Relaxed point defects in Ga2SbP (I-42d)

Each is one defect in a periodic cell, named by the atoms that it adds and removes. Nearby atoms may have rearranged, and its site needn't be the most stable one. Unless it was free, the lattice is the bulk crystal's, which may come from another functional.

One P vacancy (Ga24P11Sb12, charge +3), relaxed in r2SCAN:
47
Lattice="2.8977 -8.693 -5.7469 2.8977 8.693 -5.7469 8.693 -2.8977 5.7469" pbc="T T T"
Sb 5.7 -2.917 -8.69
Ga 7.526 -1.515 -7.579
Ga 4.015 1.542 -7.574
Ga 4.363 -4.603 -7.175
P 5.811 -5.794 -5.751
Sb 8.628 -2.873 -5.704
Ga 4.582 -7.278 -4.383
Ga 12.8 -4.309 -4.385
Ga 10.329 -1.405 -4.388
Ga 7.009 -4.39 -4.28
Ga 4.58 4.374 -4.341
Ga 4.266 -1.751 -3.954
Ga 7.314 1.752 -3.928
P 5.881 -8.657 -2.963
P 11.485 -2.938 -2.961
Sb 2.971 -5.791 -2.938
Sb 8.71 -5.792 -2.865
P 5.821 -2.983 -2.781
Sb 8.717 -0.069 -2.81
Sb 2.89 0.075 -2.82
P 5.75 3.001 -2.791
Ga 10.155 -9.921 -1.471
Ga 7.285 -7.477 -1.445
Ga 4.322 -4.179 -1.364
Ga 10.101 -4.115 -1.416
Ga 1.431 -1.689 -1.434
Ga 7.229 -1.688 -1.372
Ga 4.394 1.674 -1.373
Ga 10.143 1.703 -1.423
Ga 7.253 4.2 -1.388
Sb 11.586 -5.809 -0.054
P 8.716 -8.703 -0.029
Sb 5.827 -5.828 -0.015
P 2.901 -2.889 -0.013
P 8.686 -2.914 0.026
Sb 5.848 0.016 0.013
Sb 11.568 0.007 0.036
P 8.674 2.906 -0.01
Ga 9.909 -7.248 1.419
Ga 4.194 -1.468 1.385
Ga 9.89 -1.462 1.443
Ga 7.465 -4.357 1.462
Ga 7.486 1.47 1.46
P 8.702 -5.815 2.862
Sb 5.806 -2.896 2.868
P 8.706 0.007 2.867
Sb 8.692 -2.892 5.711

One P vacancy (Ga24P11Sb12, charge -3), loosely relaxed in r2SCAN:
47
Lattice="2.8977 -8.693 -5.7469 2.8977 8.693 -5.7469 8.693 -2.8977 5.7469" pbc="T T T"
Sb 5.788 0.002 -11.473
Sb 5.856 -2.828 -8.571
Sb 5.755 2.785 -8.489
Ga 4.326 -4.464 -7.164
Ga 7.014 -0.711 -7.07
Ga 4.64 0.603 -6.94
Sb 8.582 -2.751 -5.85
P 5.785 -5.74 -5.756
Sb 3.029 2.74 -5.775
Sb 8.622 2.826 -5.691
P 5.808 5.767 -5.741
Sb 2.957 -2.827 -5.617
Ga 6.775 0.972 -4.556
Ga 4.739 -0.935 -4.53
Ga 4.569 -7.181 -4.299
Ga 12.81 -4.405 -4.301
Ga 7.007 -4.241 -4.335
Ga 10.361 -1.495 -4.317
Ga 4.55 4.305 -4.281
P 5.823 -8.66 -2.919
Sb 8.668 -5.736 -2.891
P 11.611 -2.946 -2.888
P 5.747 -2.784 -2.941
Sb 2.855 0.012 -2.853
Sb 8.718 -0.011 -2.902
P 5.825 2.802 -2.931
P 11.598 2.868 -2.848
Ga 4.389 -4.133 -1.479
Ga 7.265 -1.689 -1.472
Ga 4.318 1.697 -1.451
Ga 7.18 4.123 -1.481
Ga 10.146 -9.919 -1.433
Ga 7.237 -7.417 -1.444
Ga 10.173 -4.156 -1.418
Ga 1.449 -1.669 -1.406
Ga 10.175 1.58 -1.421
P 8.696 -8.687 0.003
P 8.705 -2.898 0.01
Sb 5.799 0 -0.036
P 8.681 2.879 -0.025
Ga 7.461 -4.395 1.408
Ga 4.142 -1.443 1.418
Ga 7.416 1.474 1.432
Ga 9.971 -7.286 1.48
Ga 9.924 -1.405 1.46
Sb 5.808 -2.905 2.862
P 8.671 0.06 2.883

One P vacancy (Ga24P11Sb12, charge +1), loosely relaxed in r2SCAN:
47
Lattice="2.8977 -8.693 -5.7469 2.8977 8.693 -5.7469 8.693 -2.8977 5.7469" pbc="T T T"
Sb 5.767 -2.909 -8.677
Sb 5.795 2.862 -8.607
Ga 7.18 -1.195 -7.294
Ga 4.351 -4.55 -7.183
Ga 4.563 1.033 -7.118
Sb 8.625 -2.805 -5.769
Sb 2.991 2.785 -5.8
Sb 8.648 2.874 -5.766
P 5.799 -5.765 -5.744
Sb 2.926 -2.873 -5.735
Ga 4.561 4.317 -4.354
Ga 4.565 -7.22 -4.337
Ga 7.036 -4.316 -4.308
Ga 12.788 -4.337 -4.336
Ga 10.38 -1.436 -4.333
Ga 4.529 -1.408 -4.244
Ga 7.044 1.462 -4.224
P 5.79 -8.668 -2.905
Sb 8.697 -5.774 -2.874
P 5.804 -2.879 -2.87
P 11.626 -2.882 -2.86
P 5.748 2.915 -2.854
P 11.58 2.877 -2.883
Sb 8.699 -0.06 -2.85
Sb 2.872 0.044 -2.833
Ga 10.151 -9.91 -1.463
Ga 7.24 -7.45 -1.45
Ga 4.318 -4.122 -1.462
Ga 10.159 -4.115 -1.444
Ga 1.422 -1.685 -1.427
Ga 7.233 -1.687 -1.395
Ga 10.157 1.638 -1.434
Ga 4.34 1.679 -1.394
Ga 7.23 4.148 -1.442
Sb 11.579 -11.575 -0.013
P 8.702 -8.679 -0.027
P 2.89 -2.897 -0.014
P 8.697 -2.917 0.007
Sb 5.795 0.003 0.015
P 8.678 2.891 -0.017
Ga 7.444 -4.355 1.443
Ga 4.122 -1.458 1.43
Ga 9.93 -1.437 1.424
Ga 7.456 1.462 1.442
Ga 9.924 -7.259 1.451
Sb 5.787 -2.89 2.871
P 8.704 0.02 2.857

One P vacancy (Ga24P11Sb12, charge -1), loosely relaxed in r2SCAN:
47
Lattice="2.8977 -8.693 -5.7469 2.8977 8.693 -5.7469 8.693 -2.8977 5.7469" pbc="T T T"
Sb 5.791 -2.946 -8.737
Ga 6.863 -0.93 -7.364
Ga 4.725 0.884 -7.337
Ga 4.352 -4.475 -7.168
Sb 8.539 -2.691 -5.86
Sb 3.063 2.655 -5.834
P 5.783 5.763 -5.754
P 5.812 -5.704 -5.733
Sb 3.119 -2.675 -5.661
Sb 8.476 2.688 -5.667
Ga 4.585 -7.177 -4.365
Ga 12.781 -4.397 -4.368
Ga 10.371 -1.419 -4.38
Ga 4.57 4.25 -4.36
Ga 7.061 -4.238 -4.297
Ga 6.681 1.009 -4.161
Ga 4.899 -1.028 -4.141
P 11.597 -2.913 -2.953
P 5.762 -8.661 -2.936
Sb 2.918 -5.766 -2.925
P 11.583 2.868 -2.86
Sb 8.674 5.803 -2.882
Sb 8.693 -5.744 -2.85
P 5.819 -2.869 -2.8
Sb 8.731 -0.071 -2.819
Sb 2.874 0.031 -2.771
P 5.768 2.858 -2.849
Ga 10.153 -9.905 -1.467
Ga 7.188 -7.431 -1.454
Ga 7.187 4.161 -1.451
Ga 4.357 -4.165 -1.419
Ga 10.197 -4.109 -1.415
Ga 1.426 -1.675 -1.411
Ga 7.294 -1.719 -1.357
Ga 10.195 1.564 -1.42
Ga 4.318 1.713 -1.373
Sb 11.574 -11.575 -0.007
P 8.727 -8.62 -0.047
Sb 5.793 -0.004 0.012
P 8.658 2.857 -0.043
P 8.687 -2.977 0.076
Ga 10.01 -7.147 1.396
Ga 7.358 -4.457 1.447
Ga 4.098 -1.457 1.423
Ga 9.956 -1.464 1.461
Ga 7.43 1.456 1.46
P 8.718 0.039 2.873

One P vacancy (Ga24P11Sb12, charge +2, atomic moments summing to 0.4 μB), loosely relaxed in r2SCAN:
47
Lattice="2.8977 -8.693 -5.7469 2.8977 8.693 -5.7469 8.693 -2.8977 5.7469" pbc="T T T"
Sb 5.73 -2.913 -8.688
Ga 7.308 -1.312 -7.397
Ga 4.29 1.276 -7.346
Ga 4.362 -4.58 -7.189
P 5.807 -5.779 -5.75
Sb 8.634 -2.834 -5.739
Sb 2.925 2.855 -5.748
Ga 4.581 -7.251 -4.363
Ga 12.798 -4.331 -4.368
Ga 10.364 -1.421 -4.361
Ga 7.037 -4.354 -4.306
Ga 4.568 4.363 -4.346
Ga 4.352 -1.642 -4.057
Ga 7.237 1.664 -4.033
P 5.832 -8.669 -2.935
Sb 2.941 -5.803 -2.919
Sb 8.699 -5.789 -2.871
P 11.545 -2.924 -2.926
P 11.587 2.88 -2.888
P 5.831 -2.948 -2.815
Sb 8.719 -0.075 -2.822
Sb 2.874 0.07 -2.821
P 5.744 2.975 -2.817
Ga 10.154 -9.92 -1.467
Ga 7.264 -7.476 -1.458
Ga 4.316 -4.15 -1.424
Ga 10.124 -4.123 -1.437
Ga 1.426 -1.69 -1.437
Ga 7.234 -1.688 -1.372
Ga 4.371 1.68 -1.381
Ga 10.147 1.678 -1.428
Ga 7.245 4.182 -1.418
P 8.713 -8.69 -0.03
Sb 5.804 -5.813 -0.046
Sb 11.587 -5.808 -0.042
P 2.897 -2.893 -0.02
P 8.698 -2.92 0.019
Sb 5.819 0.01 0.016
P 8.669 2.896 -0.015
Ga 9.912 -7.257 1.438
Ga 4.153 -1.464 1.409
Ga 9.909 -1.446 1.433
Ga 7.45 -4.356 1.45
Ga 7.468 1.462 1.454
Sb 5.797 -2.891 2.866
P 8.705 0.012 2.863
Sb 8.692 -2.889 5.717

One P vacancy (Ga24P11Sb12, charge -2, atomic moments summing to 0.6 μB), loosely relaxed in r2SCAN:
47
Lattice="2.8977 -8.693 -5.7469 2.8977 8.693 -5.7469 8.693 -2.8977 5.7469" pbc="T T T"
Sb 5.79 -2.918 -8.678
Ga 6.852 -0.882 -7.254
Ga 4.328 -4.486 -7.151
Ga 4.742 0.847 -7.216
Sb 8.535 -2.707 -5.837
Sb 3.068 2.689 -5.807
P 5.806 -5.733 -5.743
Sb 14.478 -2.892 -5.745
P 5.796 5.766 -5.741
Sb 3.035 -2.755 -5.634
Sb 8.563 2.763 -5.649
Ga 6.674 1.039 -4.39
Ga 4.571 -7.181 -4.338
Ga 12.783 -4.392 -4.345
Ga 7.037 -4.253 -4.3
Ga 10.348 -1.444 -4.336
Ga 4.897 -1.059 -4.335
Ga 4.573 4.276 -4.317
P 5.753 -8.667 -2.908
Sb 2.9 -5.787 -2.871
Sb 8.687 -5.753 -2.857
P 11.614 -2.914 -2.912
Sb 8.695 -0.015 -2.87
P 5.802 2.847 -2.873
P 11.582 2.874 -2.853
P 5.799 -2.855 -2.832
Sb 2.905 -0.011 -2.824
Ga 10.15 -9.915 -1.452
Ga 7.18 4.162 -1.457
Ga 7.189 -7.428 -1.442
Ga 4.391 -4.156 -1.416
Ga 10.196 -4.131 -1.412
Ga 1.445 -1.675 -1.415
Ga 7.295 -1.696 -1.406
Ga 10.178 1.571 -1.425
Ga 4.323 1.701 -1.415
P 8.695 -8.664 -0.03
P 8.718 -2.924 0.044
Sb 5.791 -0.004 0
P 8.657 2.868 -0.03
Ga 9.959 -7.2 1.409
Ga 7.424 -4.412 1.415
Ga 4.107 -1.448 1.436
Ga 9.976 -1.452 1.471
Ga 7.428 1.455 1.456
Sb 5.794 -2.895 2.862
P 8.709 0.033 2.876

One P vacancy (Ga24P11Sb12, charge -4, atomic moments summing to 0.6 μB), loosely relaxed in r2SCAN:
47
Lattice="2.8977 -8.693 -5.7469 2.8977 8.693 -5.7469 8.693 -2.8977 5.7469" pbc="T T T"
Sb 5.802 -0.009 -11.481
Sb 5.832 -2.824 -8.558
Sb 5.753 2.818 -8.496
Ga 4.317 -4.483 -7.155
Ga 6.958 -0.772 -6.972
Ga 4.674 0.727 -6.856
Sb 8.595 -2.796 -5.832
Sb 2.983 2.829 -5.801
P 5.776 -5.774 -5.747
P 11.58 -0.022 -5.738
Sb 8.647 2.818 -5.657
Sb 2.941 -2.84 -5.624
Ga 4.869 -1.039 -4.613
Ga 6.658 1.035 -4.649
Ga 4.56 -7.206 -4.271
Ga 12.798 -4.377 -4.285
Ga 7.017 -4.283 -4.32
Ga 10.33 -1.508 -4.295
Ga 4.532 4.336 -4.275
Sb 8.659 0.036 -2.96
P 5.796 -8.696 -2.883
Sb 8.678 -5.767 -2.874
P 11.632 -2.898 -2.861
P 5.764 -2.839 -2.911
Sb 2.918 -0.023 -2.92
P 5.811 2.832 -2.925
P 11.596 2.888 -2.858
Ga 7.285 -1.683 -1.496
Ga 4.312 1.689 -1.473
Ga 7.161 4.129 -1.459
Ga 10.141 -9.935 -1.43
Ga 7.224 -7.445 -1.431
Ga 4.417 -4.16 -1.448
Ga 10.192 -4.147 -1.43
Ga 1.486 -1.658 -1.436
Ga 10.132 1.612 -1.445
Sb 5.808 0 -0.05
P 2.926 -2.918 0.007
P 8.732 -2.873 -0.005
P 8.671 2.899 -0.016
Ga 7.486 -4.374 1.383
Ga 4.145 -1.424 1.426
Ga 7.426 1.464 1.43
Ga 9.954 -7.282 1.463
Ga 9.965 -1.398 1.45
Sb 5.807 -2.915 2.857
P 8.677 0.034 2.881

One Sb vacancy (Ga24P12Sb11, charge +3), relaxed in r2SCAN:
47
Lattice="2.8977 -8.693 -5.7469 2.8977 8.693 -5.7469 8.693 -2.8977 5.7469" pbc="T T T"
Sb 5.841 -2.882 -8.637
P 8.708 -0.022 -8.614
Sb 5.753 2.867 -8.616
Ga 4.323 -4.525 -7.176
Ga 7.224 -1.199 -7.155
Ga 4.335 1.194 -7.151
P 5.824 -5.757 -5.8
Sb 8.683 -2.888 -5.764
P 5.782 0.004 -5.725
P 11.571 0.007 -5.714
Sb 8.694 2.89 -5.733
P 5.826 5.758 -5.701
Ga 7.03 -4.309 -4.302
Ga 10.32 -1.462 -4.315
Ga 4.551 -1.448 -4.296
Ga 7.03 1.443 -4.3
Ga 4.556 4.297 -4.319
Ga 4.834 -6.969 -4.084
Ga 12.566 -4.611 -4.097
Sb 8.696 -5.779 -2.886
P 5.785 -2.885 -2.876
P 11.578 -2.887 -2.884
Sb 8.694 -0.003 -2.878
Sb 2.874 0.057 -2.859
P 5.795 2.888 -2.883
P 11.59 2.876 -2.879
Sb 8.712 5.743 -2.876
Ga 9.882 -9.669 -1.68
Ga 1.727 -1.925 -1.661
Ga 4.381 -4.154 -1.454
Ga 7.247 -1.669 -1.451
Ga 7.248 -7.429 -1.441
Ga 10.126 -4.129 -1.43
Ga 10.163 1.624 -1.442
Ga 4.383 1.666 -1.43
Ga 7.193 4.138 -1.439
P 8.68 2.883 -0.073
Sb 11.591 -5.773 -0.005
P 8.686 -2.895 -0.019
Sb 5.805 -0.005 -0.026
Sb 11.586 -0.017 0
Ga 9.954 -7.233 1.406
Ga 7.498 -4.347 1.409
Ga 9.893 -1.454 1.408
Ga 4.168 -1.426 1.424
Ga 7.436 1.46 1.414
P 8.707 0.022 2.855

One Sb vacancy (Ga24P12Sb11, charge -3), loosely relaxed in r2SCAN:
47
Lattice="2.8977 -8.693 -5.7469 2.8977 8.693 -5.7469 8.693 -2.8977 5.7469" pbc="T T T"
Sb 5.742 -2.759 -8.812
Ga 4.376 -4.483 -7.299
Ga 7.225 -1.234 -7.254
Ga 4.329 1.231 -7.256
P 5.787 -5.743 -5.836
Sb 8.696 -2.899 -5.797
P 5.755 -0.018 -5.76
P 11.595 0.025 -5.711
Sb 2.901 2.873 -5.749
P 5.811 5.789 -5.69
Ga 13.173 -4.027 -4.997
Ga 4.212 -7.478 -4.949
Ga 7.018 -4.354 -4.345
Ga 4.495 -1.433 -4.26
Ga 10.356 -1.435 -4.31
Ga 7.023 1.43 -4.346
Ga 4.563 4.351 -4.289
P 5.689 -8.651 -3
Sb 2.936 -5.877 -2.993
P 11.691 -2.927 -3.035
Sb 8.701 -5.796 -2.886
P 5.786 -2.907 -2.875
Sb 8.664 -0.026 -2.872
P 5.801 2.866 -2.891
Sb 2.796 -0.061 -2.72
Ga 7.21 -7.499 -1.486
Ga 4.297 -4.163 -1.461
Ga 10.206 -4.089 -1.509
Ga 4.33 1.665 -1.461
Ga 10.138 1.655 -1.467
Ga 7.278 4.09 -1.466
Ga 7.222 -1.676 -1.396
Ga 10.434 -10.218 -0.791
Ga 1.137 -1.37 -0.804
Sb 5.815 -5.784 0.007
Sb 11.584 -5.788 -0.022
P 8.723 -2.903 -0.002
Sb 5.778 -0.004 0.037
P 8.721 2.872 -0.014
Ga 9.896 -7.198 1.512
Ga 7.492 -4.344 1.501
Ga 4.158 -1.498 1.546
Ga 9.942 -1.458 1.506
Ga 7.507 1.399 1.489
P 8.75 -5.695 3.013
Sb 5.938 -2.852 3.035
P 8.675 -0.101 2.999

One Sb vacancy (Ga24P12Sb11, charge +1), relaxed in r2SCAN:
47
Lattice="2.8977 -8.693 -5.7469 2.8977 8.693 -5.7469 8.693 -2.8977 5.7469" pbc="T T T"
P 8.658 -0.043 -8.689
Sb 5.839 -2.895 -8.62
Ga 4.352 -4.557 -7.165
Ga 7.261 -1.21 -7.176
Ga 4.39 1.24 -7.197
P 5.757 -5.875 -5.795
Sb 2.926 2.901 -5.769
Sb 2.903 -2.891 -5.741
Sb 8.65 -2.921 -5.739
P 5.803 0.003 -5.74
P 11.567 0.069 -5.672
Ga 4.429 -7.688 -4.774
Ga 6.969 -4.417 -4.316
Ga 4.568 -1.457 -4.306
Ga 10.317 -1.458 -4.319
Ga 7.054 1.457 -4.319
Ga 4.594 4.345 -4.342
Ga 12.584 -4.6 -4.087
Sb 2.945 -5.964 -3.052
Sb 8.696 -5.798 -2.892
P 5.798 -2.91 -2.892
P 11.578 -2.881 -2.868
Sb 2.924 0.041 -2.869
Sb 8.715 0.026 -2.864
P 5.837 2.927 -2.898
Sb 8.766 5.771 -2.814
Ga 9.945 -9.668 -1.576
Ga 7.196 -7.447 -1.5
Ga 4.324 -4.19 -1.53
Ga 4.375 1.715 -1.491
Ga 10.219 1.697 -1.46
Ga 10.128 -4.143 -1.423
Ga 7.25 -1.667 -1.446
Ga 7.221 4.16 -1.423
Ga 1.502 -1.268 -1.06
P 8.688 2.875 -0.053
Sb 5.814 -5.769 0.008
P 2.928 -2.89 0.007
P 8.701 -2.888 -0.007
Sb 5.78 -0.002 -0.04
Ga 9.953 -1.457 1.421
Ga 7.432 1.432 1.41
Ga 7.538 -4.357 1.473
Ga 4.189 -1.483 1.471
Ga 9.967 -7.168 1.557
P 8.718 0.013 2.862
P 8.807 -5.621 3.055

One Sb vacancy (Ga24P12Sb11, charge -1), loosely relaxed in r2SCAN:
47
Lattice="2.8977 -8.693 -5.7469 2.8977 8.693 -5.7469 8.693 -2.8977 5.7469" pbc="T T T"
Sb 5.709 -2.701 -8.84
Ga 4.346 -4.496 -7.305
Ga 7.208 -1.249 -7.234
Ga 4.32 1.234 -7.227
P 5.788 -5.778 -5.862
Sb 8.669 -2.902 -5.776
P 5.772 -0.003 -5.765
P 11.573 0.031 -5.633
Ga 4.547 -7.683 -4.837
Ga 12.86 -3.884 -4.778
Ga 7.022 -4.398 -4.348
Ga 4.569 -1.48 -4.323
Ga 10.272 -1.409 -4.26
Ga 7.007 1.452 -4.329
Ga 4.52 4.397 -4.306
Sb 2.96 -5.992 -3.065
P 5.782 -8.728 -2.921
Sb 8.694 -5.819 -2.872
P 5.809 -2.928 -2.897
P 11.561 -2.88 -2.921
Sb 2.939 0.026 -2.881
P 5.788 2.927 -2.915
Sb 8.646 0.043 -2.827
Sb 8.737 5.741 -2.815
Ga 7.246 -7.5 -1.459
Ga 4.334 -4.23 -1.538
Ga 10.143 -4.128 -1.454
Ga 4.375 1.706 -1.487
Ga 7.219 -1.674 -1.407
Ga 10.152 1.729 -1.42
Ga 7.228 4.081 -1.431
Ga 10.096 -10.249 -1.034
Ga 1.563 -1.223 -1.006
Sb 5.825 -5.808 0.019
Sb 11.586 -5.798 -0.015
P 2.932 -2.915 0.014
P 8.698 -2.901 0.007
Sb 5.78 0.004 0.016
Sb 11.583 0.009 -0.009
P 8.688 2.901 0.031
Ga 7.524 -4.371 1.496
Ga 4.182 -1.505 1.493
Ga 9.916 -1.447 1.474
Ga 7.477 1.375 1.521
Ga 9.957 -7.184 1.565
P 8.804 -5.62 3.092
P 8.639 -0.172 3.052

One Sb vacancy (Ga24P12Sb11, charge -2, atomic moments summing to 0.6 μB), loosely relaxed in r2SCAN:
47
Lattice="2.8977 -8.693 -5.7469 2.8977 8.693 -5.7469 8.693 -2.8977 5.7469" pbc="T T T"
Sb 5.738 -2.738 -8.821
Ga 4.365 -4.488 -7.304
Ga 7.226 -1.23 -7.249
Ga 4.327 1.228 -7.247
P 5.793 -5.751 -5.85
Sb 8.69 -2.897 -5.792
P 5.761 -0.014 -5.764
Sb 2.902 2.886 -5.756
P 11.592 0.031 -5.672
P 5.824 5.791 -5.692
Ga 4.317 -7.547 -4.918
Ga 13.032 -3.981 -4.887
Ga 7.021 -4.369 -4.354
Ga 4.528 -1.455 -4.285
Ga 10.329 -1.428 -4.294
Ga 7.02 1.432 -4.345
Ga 4.551 4.365 -4.299
P 5.72 -8.659 -2.973
Sb 2.942 -5.915 -3.014
P 11.643 -2.92 -2.994
Sb 8.703 -5.801 -2.886
P 5.801 -2.914 -2.884
Sb 8.659 -0.005 -2.856
P 5.797 2.883 -2.905
Sb 2.853 -0.03 -2.782
Sb 8.794 5.806 -2.745
Ga 7.23 -7.492 -1.485
Ga 4.313 -4.181 -1.496
Ga 10.183 -4.111 -1.482
Ga 4.349 1.68 -1.47
Ga 7.254 4.084 -1.458
Ga 7.222 -1.676 -1.399
Ga 10.136 1.679 -1.444
Ga 10.31 -10.259 -0.88
Ga 1.3 -1.313 -0.903
Sb 5.819 -5.793 0.013
Sb 11.588 -5.796 -0.016
P 8.714 -2.902 0.002
Sb 5.777 -0.004 0.031
P 8.697 2.877 0.005
Ga 9.921 -7.186 1.542
Ga 7.497 -4.348 1.498
Ga 4.163 -1.484 1.535
Ga 9.937 -1.452 1.492
Ga 7.49 1.386 1.499
P 8.756 -5.665 3.05
P 8.664 -0.131 3.019

One Sb vacancy (Ga24P12Sb11, charge -4, atomic moments summing to 0.6 μB), loosely relaxed in r2SCAN:
47
Lattice="2.8977 -8.693 -5.7469 2.8977 8.693 -5.7469 8.693 -2.8977 5.7469" pbc="T T T"
Sb 5.749 -2.761 -8.803
Ga 4.383 -4.486 -7.303
Ga 4.332 1.242 -7.264
Ga 7.242 -1.243 -7.244
P 5.754 -5.777 -5.826
Sb 8.688 -2.912 -5.77
P 5.755 -0.018 -5.765
Sb 2.908 2.883 -5.759
P 11.616 -0.018 -5.711
P 5.813 5.802 -5.702
Ga 13.207 -3.942 -4.951
Ga 4.175 -7.581 -4.948
Ga 6.995 -4.38 -4.341
Ga 10.364 -1.45 -4.293
Ga 4.485 -1.429 -4.265
Ga 7.022 1.43 -4.347
Ga 4.568 4.366 -4.295
P 5.724 -8.653 -2.957
Sb 2.957 -5.892 -3.015
P 11.657 -2.942 -2.982
Sb 8.695 -5.809 -2.882
P 5.774 -2.911 -2.872
Sb 8.664 -0.023 -2.868
P 5.806 2.88 -2.895
Sb 2.785 -0.057 -2.731
Ga 7.242 -7.545 -1.458
Ga 4.287 -4.178 -1.456
Ga 10.17 -4.084 -1.48
Ga 4.32 1.674 -1.47
Ga 10.141 1.674 -1.47
Ga 7.287 4.112 -1.467
Ga 7.205 -1.669 -1.393
Ga 10.524 -10.217 -0.834
Ga 1.097 -1.357 -0.819
Sb 5.822 -5.802 -0.005
Sb 11.574 -5.797 -0.018
P 8.691 -2.899 0.016
Sb 5.771 0.02 0.04
P 8.745 2.922 -0.021
Ga 7.536 1.449 1.443
Ga 9.887 -7.231 1.509
Ga 7.467 -4.357 1.506
Ga 9.937 -1.436 1.492
Ga 4.164 -1.5 1.555
P 8.67 -0.045 2.941
P 8.752 -5.718 2.974
Sb 5.946 -2.838 3.039

One Ga vacancy (Ga23P12Sb12, charge -3), relaxed in r2SCAN:
47
Lattice="2.8977 -8.693 -5.7469 2.8977 8.693 -5.7469 8.693 -2.8977 5.7469" pbc="T T T"
Sb 5.773 -2.851 -8.643
Ga 4.42 1.309 -7.275
Ga 4.417 -4.571 -7.177
Ga 7.329 -1.232 -7.211
P 5.81 -0.005 -5.788
Sb 2.912 2.886 -5.759
P 5.694 -5.886 -5.728
Sb 8.678 -2.934 -5.703
Sb 3.096 -8.494 -5.491
Ga 6.95 -4.433 -4.368
Ga 12.873 -4.267 -4.426
Ga 7.042 1.457 -4.352
Ga 10.383 -1.463 -4.324
Ga 4.554 -1.435 -4.331
Ga 4.557 4.379 -4.309
Sb 3.073 -5.941 -3.102
P 5.712 -8.616 -2.905
Sb 8.646 -5.833 -2.861
P 5.769 -2.926 -2.895
P 11.608 -2.907 -2.882
Sb 8.688 -0.013 -2.883
P 5.811 2.9 -2.902
Sb 2.892 -0.01 -2.844
Ga 4.231 -4.185 -1.511
Ga 10.142 -4.148 -1.459
Ga 7.216 -7.589 -1.445
Ga 7.189 -1.669 -1.434
Ga 10.137 1.671 -1.434
Ga 4.302 1.753 -1.423
Ga 7.247 4.144 -1.444
Ga 10.23 -9.997 -1.34
Ga 1.351 -1.584 -1.312
Sb 5.806 -5.797 -0.067
P 8.738 -8.689 0.027
Sb 11.574 -5.821 0.004
P 2.9 -2.879 0.001
P 8.68 -2.904 -0.017
Sb 5.733 0.004 0.011
P 8.677 2.888 0.001
Ga 7.433 -4.357 1.437
Ga 9.924 -1.451 1.445
Ga 7.44 1.431 1.448
Ga 4.06 -1.415 1.538
Ga 9.963 -7.288 1.566
P 8.682 -5.763 2.895
Sb 5.821 -2.871 2.885
P 8.696 0.003 2.887

One Ga vacancy (Ga23P12Sb12, charge -2, atomic moments summing to 0.5 μB), relaxed in r2SCAN:
47
Lattice="2.8977 -8.693 -5.7469 2.8977 8.693 -5.7469 8.693 -2.8977 5.7469" pbc="T T T"
Sb 5.781 -2.842 -8.652
Ga 4.426 -4.567 -7.191
Ga 7.323 -1.236 -7.199
Ga 4.379 1.231 -7.235
P 5.8 -0.025 -5.76
Sb 2.921 2.895 -5.762
P 5.671 -5.884 -5.713
Sb 8.684 -2.934 -5.704
Sb 3.058 -8.448 -5.476
Ga 6.957 -4.437 -4.377
Ga 12.866 -4.269 -4.418
Ga 4.544 -1.453 -4.312
Ga 10.377 -1.46 -4.323
Ga 7.023 1.45 -4.328
Ga 4.563 4.378 -4.306
Sb 2.997 -5.981 -3.053
P 5.714 -8.615 -2.879
Sb 8.647 -5.837 -2.873
P 5.784 -2.93 -2.898
P 11.583 -2.924 -2.882
Sb 8.687 -0.012 -2.879
P 5.801 2.905 -2.89
Sb 2.895 0.011 -2.846
Ga 4.305 -4.206 -1.508
Ga 10.118 -4.154 -1.462
Ga 10.219 -9.974 -1.369
Ga 7.224 -7.568 -1.446
Ga 7.192 -1.666 -1.432
Ga 10.145 1.666 -1.442
Ga 4.293 1.762 -1.412
Ga 7.249 4.149 -1.448
Ga 1.393 -1.562 -1.318
P 8.726 -8.694 0.014
Sb 5.815 -5.817 -0.029
Sb 11.586 -5.81 -0.021
P 2.902 -2.896 -0.014
P 8.677 -2.902 -0.016
Sb 5.74 0.021 0.002
P 8.691 2.898 -0.011
Ga 7.449 -4.353 1.442
Ga 9.924 -1.452 1.437
Ga 7.453 1.444 1.435
Ga 9.969 -7.276 1.485
Ga 4.066 -1.4 1.501
P 8.717 -5.767 2.909
Sb 5.821 -2.868 2.883
P 8.704 0.016 2.875

One interstitial P atom (Ga24P13Sb12, charge +1), loosely relaxed in r2SCAN:
49
Lattice="2.8977 -8.693 -5.7469 2.8977 8.693 -5.7469 8.693 -2.8977 5.7469" pbc="T T T"
Sb 5.843 -2.908 -8.551
P 8.68 -0.034 -8.604
Ga 4.41 -4.612 -7.178
Ga 4.318 1.377 -7.167
Ga 7.24 -1.217 -7.128
Sb 3.004 -2.856 -5.864
Sb 8.73 -2.949 -5.768
P 5.743 0.057 -5.761
P 5.804 -5.82 -5.7
Sb 14.443 -2.942 -5.675
P 5.791 5.737 -5.73
Sb 2.908 2.831 -5.414
Ga 10.358 -1.455 -4.362
Ga 4.556 -7.278 -4.286
Ga 7.037 -4.336 -4.297
Ga 4.547 -1.412 -4.302
Ga 6.972 1.495 -4.347
Ga 4.698 4.335 -4.144
Ga 12.796 -4.216 -4.028
Sb 8.594 -0.067 -3.019
Sb 2.909 -5.755 -2.914
P 5.817 -2.851 -2.888
Sb 8.724 5.706 -2.851
Sb 8.644 -5.764 -2.793
P 11.518 -2.741 -2.765
Sb 2.894 -0.064 -2.765
P 5.868 2.831 -2.75
Ga 10.232 1.69 -2.217
Ga 4.352 -4.093 -1.476
Ga 10.115 -10.001 -1.388
Ga 7.201 -7.474 -1.429
Ga 10.131 -4.094 -1.413
Ga 1.355 -1.757 -1.369
Ga 7.221 -1.621 -1.395
Ga 4.349 1.631 -1.363
Ga 7.366 4.017 -1.345
P 10.677 2.259 -0.083
P 8.68 -8.706 -0.042
Sb 5.75 -5.79 -0.044
P 8.697 -2.841 -0.022
Sb 5.784 -0.026 0.09
P 8.645 2.898 0.405
Ga 10.077 -7.27 1.21
Ga 7.449 -4.31 1.302
Ga 4.112 -1.521 1.488
Ga 9.854 -1.557 1.596
Ga 7.369 1.363 1.655
P 8.91 -5.706 2.512
P 8.679 -0.063 2.987
